Relaxed structures: Ge/Si0.6875Ge0.1875Sn0.125 on Si0.21875Ge0.78125(001)

Each layer is strained to the substrate's lattice, and an alloy is one quasirandom cell.

Bulk Si0.6875Ge0.1875Sn0.125, strained in its (001) plane (6 Ge, 22 Si and 4 Sn atoms), relaxed in r2SCAN+rVV10:
32
Lattice="7.9224 0 0 0 7.9224 0 0 0 11.2105" pbc="T T T"
Si 4.09 3.955 0.618
Si 7.794 3.974 0.596
Si 3.988 0.003 0.74
Ge 7.899 7.897 0.716
Sn 1.95 3.967 2.042
Si 5.976 3.971 2.048
Si 1.986 7.899 2.097
Si 5.935 7.908 2.092
Si 6.065 1.976 3.348
Si 5.938 5.941 3.422
Si 1.835 1.867 3.479
Si 1.993 6.031 3.552
Sn 3.992 2.051 4.793
Si 4.007 5.886 4.791
Si 7.864 1.938 4.883
Ge 7.881 5.977 4.889
Si 7.827 3.934 6.189
Si 7.861 0.022 6.333
Si 4.071 4.089 6.259
Sn 4.001 7.819 6.418
Sn 1.975 3.98 7.678
Ge 5.964 3.984 7.723
Ge 1.841 7.914 7.81
Si 6.071 7.918 7.844
Si 5.959 1.963 9.132
Si 5.981 5.972 9.15
Ge 1.972 1.932 9.259
Ge 1.952 5.997 9.281
Si 4.028 1.945 10.544
Si 7.863 1.987 10.547
Si 7.862 5.929 10.547
Si 4.028 5.976 10.547

A superlattice of the two layers (56 Ge, 34 Si and 6 Sn atoms), relaxed in r2SCAN:
96
Lattice="7.9224 0 0 0 7.9224 0 0 0 33.8748" pbc="T T T"
Ge 0.005 3.939 0.605
Ge 7.888 0.028 0.655
Ge 3.951 4.091 0.715
Ge 3.991 7.812 0.762
Ge 1.952 3.985 2.097
Ge 5.965 3.984 2.085
Ge 1.954 7.905 2.095
Ge 5.966 7.903 2.154
Ge 1.983 1.983 3.504
Ge 5.936 1.998 3.519
Ge 1.94 5.945 3.546
Ge 5.978 5.927 3.563
Ge 0.001 1.987 4.94
Ge 3.956 1.987 4.946
Ge 3.955 5.937 4.939
Ge 0.002 5.939 5.007
Ge 7.919 0.017 6.389
Ge 0 3.947 6.396
Ge 3.955 3.963 6.378
Ge 3.959 7.921 6.37
Ge 1.981 0.003 7.808
Ge 5.936 0.003 7.809
Ge 1.98 3.955 7.809
Ge 5.936 3.955 7.81
Ge 1.978 1.982 9.233
Ge 5.938 1.978 9.24
Ge 1.975 5.936 9.228
Ge 5.942 5.94 9.234
Ge 0.002 1.98 10.667
Ge 3.954 1.979 10.652
Ge 0.003 5.932 10.665
Ge 3.954 5.933 10.652
Ge 3.961 3.951 12.08
Ge 7.92 3.956 12.108
Ge 0.014 7.916 12.087
Ge 3.943 7.921 12.063
Ge 1.995 3.95 13.521
Ge 5.925 3.95 13.527
Ge 1.993 7.919 13.529
Ge 5.926 7.92 13.463
Ge 5.931 1.938 14.923
Ge 2.009 5.93 14.946
Ge 5.912 5.97 14.904
Ge 1.993 1.977 14.965
Ge 7.903 5.94 16.287
Ge 3.983 1.952 16.401
Ge 7.904 1.964 16.353
Ge 3.981 5.954 16.41
Si 7.806 3.985 17.628
Si 4.078 3.946 17.74
Ge 0.014 7.875 17.778
Si 3.955 7.92 17.833
Sn 1.927 3.969 19.127
Si 5.997 3.973 19.103
Si 5.945 7.898 19.13
Si 1.984 7.889 19.198
Si 6.08 1.969 20.394
Si 5.947 5.941 20.481
Si 1.825 1.867 20.56
Si 1.99 6.024 20.644
Sn 4.002 2.05 21.844
Si 4.017 5.885 21.86
Si 7.858 1.934 21.956
Ge 7.877 5.979 21.967
Si 7.823 3.932 23.257
Si 4.079 4.084 23.32
Si 7.858 0.022 23.406
Sn 4.007 7.825 23.485
Sn 1.977 3.979 24.738
Ge 5.966 3.984 24.789
Ge 1.84 7.918 24.879
Si 6.076 7.921 24.918
Si 5.965 1.969 26.2
Si 5.986 5.97 26.214
Ge 1.968 1.937 26.33
Ge 1.949 5.996 26.346
Si 4.034 1.949 27.598
Si 7.859 2.002 27.628
Si 7.858 5.924 27.623
Si 4.034 5.981 27.599
Si 4.096 3.961 28.869
Si 7.795 3.982 28.914
Si 3.999 0.008 29.001
Ge 7.887 7.902 28.99
Sn 1.989 3.979 30.321
Si 5.942 3.983 30.338
Si 1.994 7.906 30.33
Si 5.928 7.917 30.384
Si 6.036 1.994 31.645
Si 1.871 1.857 31.721
Si 5.908 5.947 31.721
Si 2.021 6.064 31.798
Sn 3.973 1.971 33.136
Si 7.898 1.959 33.088
Si 3.979 5.974 33.13
Ge 7.908 5.968 33.092
